Relaxed structures from a DFT study of the reaction B-N + HF → B-F + H-N of one molecule with one B-N bond in amorphous sp²-bonded BN

They can include metastable forms, forms that only their symmetry keeps from distorting, and reference structures, such as a clean host or a free molecule. Many lattices were held, and may come from another functional. Learned potentials proposed many of the starting structures, and made any amorphous part.

A cell of the film with the gas or its products, at a minimum along the reaction's path (66 B, 1 F, 1 H and 66 N atoms), relaxed in r2SCAN+rVV10:
134
Lattice="10.9926 0.2315 -0.1493 0.2331 10.9581 -0.2662 -0.1488 -0.2657 10.8609" pbc="T T T"
N 10.678 7.45 -0.09
B 9.323 7.908 -0.045
B 8.042 1.857 0.1
N 8.078 7.142 0.1
B 11.102 6.044 0.222
B 8.886 10.506 0.275
B 5.185 8.605 0.62
N 3.767 8.838 0.604
B 2.993 3.281 0.669
N 7.755 4.627 0.701
B 3.001 0.861 0.751
N 3.847 2.088 0.781
B 7.98 6.038 1.036
N 7.827 2.189 1.464
N 3.238 4.387 1.549
N 8.138 10.717 1.545
N 0.844 5.594 1.624
B 3.104 9.604 1.639
B 6.697 10.507 1.568
B 4.99 2.031 1.687
N 6.086 9.136 1.677
F 11.016 10.752 1.673
B 7.866 3.579 1.758
B 2.308 5.482 1.789
N 5.526 0.656 1.902
N 3.093 0.059 1.95
H 0.722 9.914 2.075
B 8.09 1.116 2.414
B 4.435 4.308 2.414
N 8.337 6.284 2.429
N 2.85 6.668 2.388
N 2.2 9.072 2.608
B 4.273 0.486 2.684
N 5.097 3.039 2.744
B 4.2 6.727 2.845
B 1.903 7.686 2.764
B 9.065 5.122 2.949
N 8.427 3.86 3.04
N 4.936 5.51 2.97
B 0.283 6.065 2.969
B 6.085 8.518 2.97
N 10.388 5.321 3.409
N 4.79 7.927 3.403
B 7.579 6.851 3.506
N 0.764 7.286 3.573
N 8.506 1.434 3.773
N 7.285 8.298 3.807
B 8.976 2.824 3.874
B 2.241 9.706 3.927
N 4.398 1.096 4.006
B 5.052 2.403 4.112
B 5.516 5.551 4.321
N 3.601 9.942 4.436
N 6.85 5.913 4.513
B 4.159 8.542 4.543
B 10.401 4.687 4.711
B 0.516 8.207 4.72
N 1.007 9.571 4.68
N 10 3.261 4.815
B 4.366 -0.002 4.898
B 8.894 0.695 5.001
B 7.663 8.212 5.212
N 5.363 2.977 5.44
N 10.307 0.876 5.461
N 4.554 5.349 5.451
N 8.616 7.1 5.473
B 10.682 2.281 5.627
B 7.744 5.916 5.614
B 0.639 10.674 5.597
N 5.653 10.855 5.646
B 9.987 6.93 5.743
N 4.04 7.851 5.774
N 10.946 8.021 5.847
B 6.948 10.283 5.815
N 10.437 5.531 5.86
N 8.031 0.024 5.973
B 4.51 4.037 6.01
B 3.866 6.418 6.108
N 7.04 8.898 6.314
B 5.799 2.349 6.722
N 0.757 2.449 6.695
N 8.084 5.012 6.66
B 9.515 4.851 6.772
N 1.363 0.016 6.895
B 4.392 8.673 6.912
B 4.57 0.161 7.123
B 2.462 9.895 7.139
B 8.787 10.941 7.101
N 3.663 3.744 7.184
N 2.947 6.151 7.223
N 3.913 10.037 7.233
B 1.512 1.375 7.314
B 0.561 8.083 7.265
N 1.945 8.563 7.375
N 4.755 1.546 7.489
N 6.937 2.845 7.511
B 0.536 3.613 7.581
B 6.635 8.248 7.599
B 7.608 4.137 7.707
B 2.738 4.756 7.654
B 3.616 2.388 7.763
N 10.135 4.066 7.778
N 9.077 9.712 7.834
N 5.256 7.98 7.865
B 2.653 7.406 7.96
N 8.721 1.127 8.25
N 2.458 1.725 8.369
N 1.51 4.354 8.367
N 10.872 8.183 8.434
B 10.403 9.617 8.413
B 7.672 2.074 8.544
N 7.48 7.967 8.729
B 8.51 8.915 8.921
N 8.18 4.552 9.05
B 9.677 4.567 9.048
N 10.984 10.77 9.015
B 4.721 7.657 9.165
N 3.271 7.562 9.265
B 9.457 0.54 9.419
B 2.065 1.693 9.735
B 1.1 3.999 9.736
N 7.432 2.451 9.925
B 6.979 7.437 10.03
B 0.3 7.913 10
B 1.181 10.297 10.003
N 10.748 4.747 10.057
B 7.645 3.851 10.206
N 5.575 7.624 10.331
N 8.987 9.032 10.347
B 2.739 8.312 10.377
N 1.369 8.877 10.406
N 1.885 0.441 10.544
N 1.893 2.997 10.461
N 8.768 0.499 10.66

A cell of the film after the reaction (66 B, 1 F, 1 H and 66 N atoms), relaxed in r2SCAN+rVV10:
134
Lattice="10.9926 0.2315 -0.1493 0.2331 10.9581 -0.2662 -0.1488 -0.2657 10.8609" pbc="T T T"
N 10.773 7.346 -0.177
B 9.408 7.776 -0.177
N 8.947 0.827 0.019
N 8.127 7.096 0.018
B 7.964 1.862 0.227
B 0.171 5.727 0.372
B 5.231 8.63 0.615
N 3.815 8.89 0.593
B 3.04 3.277 0.672
N 7.741 4.644 0.726
B 3.003 0.865 0.774
N 3.87 2.079 0.809
B 9.222 10.834 0.884
B 7.993 6.054 1.021
F 10.426 10.391 1.321
N 3.284 4.391 1.538
N 7.684 2.25 1.58
N 0.884 5.553 1.639
B 3.125 9.619 1.65
N 6.152 9.139 1.67
B 6.683 10.544 1.657
B 4.982 2.029 1.753
B 7.81 3.643 1.822
B 2.352 5.479 1.778
N 8.092 10.827 1.799
N 3.051 0.085 1.981
N 5.478 0.654 2.024
N 2.894 6.674 2.347
B 4.46 4.322 2.429
N 8.342 6.338 2.414
B 7.924 1.251 2.612
N 2.295 9.051 2.635
B 1.957 7.694 2.744
B 4.198 0.518 2.761
N 5.089 3.054 2.792
B 4.238 6.741 2.827
B 9.079 5.189 2.959
N 4.968 5.524 2.98
B 0.323 6.081 2.964
B 6.123 8.529 2.97
N 8.424 3.94 3.077
N 10.396 5.383 3.43
N 4.829 7.939 3.389
B 7.588 6.874 3.512
N 0.811 7.301 3.546
N 7.31 8.313 3.83
N 8.414 1.573 3.926
B 8.954 2.928 3.949
B 2.256 9.726 3.908
N 4.287 1.175 4.072
B 5.019 2.437 4.164
B 5.547 5.562 4.333
N 3.628 9.958 4.437
N 6.882 5.929 4.533
B 4.185 8.554 4.523
N 1.01 9.608 4.649
B 10.428 4.743 4.732
B 0.538 8.233 4.673
N 10.035 3.318 4.832
B 4.347 0.044 4.925
B 8.865 0.773 5.095
B 7.664 8.235 5.237
N 10.302 0.915 5.479
N 5.402 2.993 5.484
N 4.582 5.355 5.461
B 10.708 2.317 5.626
N 8.613 7.132 5.551
B 0.637 10.692 5.589
B 7.756 5.93 5.659
B 9.994 6.965 5.766
N 4.061 7.859 5.753
N 10.982 8.037 5.803
B 6.943 10.328 5.837
N 5.439 -0.019 5.905
N 10.44 5.565 5.893
N 8.028 0.064 6.048
B 4.549 4.051 6.046
B 3.884 6.428 6.099
N 7 8.935 6.311
N 0.799 2.468 6.681
N 8.093 4.996 6.694
B 5.828 2.333 6.751
B 9.529 4.857 6.796
N 1.358 0.018 6.9
B 4.391 8.683 6.896
B 4.589 0.191 7.132
B 2.49 9.909 7.12
N 3.694 3.76 7.215
N 2.965 6.159 7.219
B 0.634 8.069 7.203
N 3.938 10.059 7.215
B 8.798 10.891 7.163
B 1.529 1.382 7.309
N 2.008 8.566 7.341
N 4.772 1.563 7.531
N 6.981 2.79 7.553
B 0.565 3.622 7.581
B 6.606 8.267 7.585
B 7.647 4.081 7.733
B 2.762 4.768 7.667
N 9.169 9.61 7.734
B 3.634 2.402 7.787
N 10.161 4.05 7.778
N 5.237 7.987 7.863
B 2.689 7.408 7.962
B 10.471 9.582 8.344
N 8.648 1.002 8.419
N 2.469 1.72 8.368
N 1.531 4.363 8.378
N 10.974 8.152 8.377
B 7.631 2.008 8.641
N 7.468 7.953 8.682
B 8.571 8.82 8.812
N 8.22 4.465 9.084
B 9.707 4.486 9.073
N 10.937 10.714 9.105
B 4.736 7.652 9.17
N 3.29 7.539 9.28
B 9.436 0.515 9.598
B 2.088 1.671 9.737
B 1.137 3.959 9.739
B 0.409 7.816 9.93
N 7.362 2.414 10.009
B 7.002 7.423 9.995
B 1.197 10.261 10.03
N 10.775 4.636 10.087
B 7.633 3.82 10.247
N 9.084 8.873 10.192
N 5.605 7.625 10.328
H 9.94 9.398 10.308
B 2.785 8.311 10.385
N 1.405 8.839 10.388
N 1.952 2.978 10.457
N 1.895 0.423 10.55

A cell of the film after the reaction (66 B, 1 F, 1 H and 66 N atoms), relaxed in r2SCAN+rVV10:
134
Lattice="10.9552 0.1116 -0.0539 0.1115 10.958 -0.0725 -0.0525 -0.0723 10.4392" pbc="T T T"
B 2.295 9.925 -0.012
B 3.851 1.909 0.143
N 8.005 5.54 0.096
B 9.741 10.38 0.115
B 8.614 6.947 0.216
B 5.76 0.145 0.282
B 4.705 6.809 0.275
N 10.036 0.856 0.382
H 5.108 3.894 0.442
B 6.596 5.141 0.355
N 3.241 6.972 0.407
N 10.059 7.137 0.569
B 0.478 0.656 0.677
N 5.585 5.999 1.139
B 10.814 8.227 1.161
N 10.145 9.552 1.284
N 7.828 1.239 1.414
N 2.695 10.032 1.371
B 9.275 1.251 1.518
N 3.305 1.672 1.476
B 2.397 6.966 1.552
N 1.249 7.99 1.625
N 5.971 10.788 1.683
B 2.451 0.544 1.754
B 7.385 10.969 1.936
N 1.042 0.918 1.962
B 7.307 2.395 2.072
F 5.979 2.561 2.051
B 1.839 9.245 2.215
B 3.157 2.546 2.637
B 5.285 5.787 2.577
B 9.627 9.749 2.63
N 2.851 6.239 2.683
N 8.191 10.091 2.75
N 2.251 3.713 2.801
B 3.167 4.834 2.812
N 9.777 1.44 2.854
B 5.332 10.25 2.866
B 0.249 1.426 3.009
N 8.101 3.198 2.97
N 4.566 4.586 3.045
B 7.443 9.044 3.393
N 6.032 9.171 3.517
N 5.83 6.729 3.564
N 1.772 9.597 3.644
N 4.103 10.738 3.595
B 8.768 2.119 3.71
N 4.03 2.329 3.793
B 1.253 3.538 3.842
B 7.25 6.655 3.837
N 8.106 7.844 3.846
B 5.21 8.023 3.752
N 10.289 9.101 3.801
B 4.947 3.467 3.867
B 7.389 4.077 3.906
B 2.852 7.078 3.879
B 3.246 9.581 3.909
N 3.79 8.224 3.989
N 0.749 2.187 4.13
N 7.889 5.399 4.149
B 9.557 7.891 4.07
B 4.458 1.066 4.254
N 6.248 3.366 4.499
B 0.593 6.039 4.529
N 10.191 6.634 4.466
B 0.674 9.164 4.466
N 0.713 4.59 4.687
N 1.807 6.85 4.755
N 8.143 1.755 5.008
B 6.661 2.059 4.961
B 8.993 5.88 4.986
N 5.606 1.065 5.216
B 0.15 1.913 5.385
N 10.328 0.853 5.764
N 0.927 8.793 5.909
B 8.897 1 6.024
B 0.401 4.234 6.04
B 1.736 7.592 6.004
N 0.344 2.875 6.405
N 8.821 6.089 6.368
B 5.226 1.086 6.613
B 10.144 6.406 6.936
B 10.907 0.372 6.992
B 10.893 8.921 6.959
N 0.053 5.118 7.136
N 4.349 2.106 7.219
N 2.131 6.894 7.239
N 8.365 0.579 7.365
B 4.477 3.587 7.399
N 5.787 4.26 7.393
B 3.219 5.857 7.434
N 4.514 6.475 7.374
B 5.709 5.706 7.526
B 7.987 5.713 7.467
N 10.624 7.588 7.509
N 10.441 10.126 7.5
N 5.911 0.222 7.582
B 0.692 2.451 7.711
N 3.243 4.375 7.779
B 7.089 1.041 7.934
N 0.819 1.051 7.857
N 4.644 9.092 7.872
B 7.001 3.65 8.029
N 6.889 6.509 7.964
B 0.977 6.965 8.093
B 9.187 10.553 8.109
N 8.175 4.433 8.201
B 4.722 7.691 8.223
B 3.646 1.481 8.321
B 5.693 10.076 8.299
N 3.047 0.127 8.398
B 0.111 4.555 8.434
B 3.44 9.668 8.442
N 6.908 2.3 8.614
N 0.989 3.453 8.741
B 2.435 3.519 8.713
B 1.662 0.424 8.827
B 6.635 7.149 9.246
N 3.145 2.403 9.385
N 10.198 5.203 9.428
N 2.584 8.892 9.373
N 8.854 9.972 9.436
B 8.795 4.88 9.473
N 1.115 6.723 9.504
N 5.234 7.321 9.548
B 6.028 2.446 9.738
N 6.348 10.051 9.678
B 7.612 9.262 9.794
B 2.32 7.522 9.864
N 1.28 -0.019 10.104
B 10.815 6.332 10.071
N 7.665 7.833 10.074
N 5.147 1.361 10.233
N 5.935 3.8 10.364
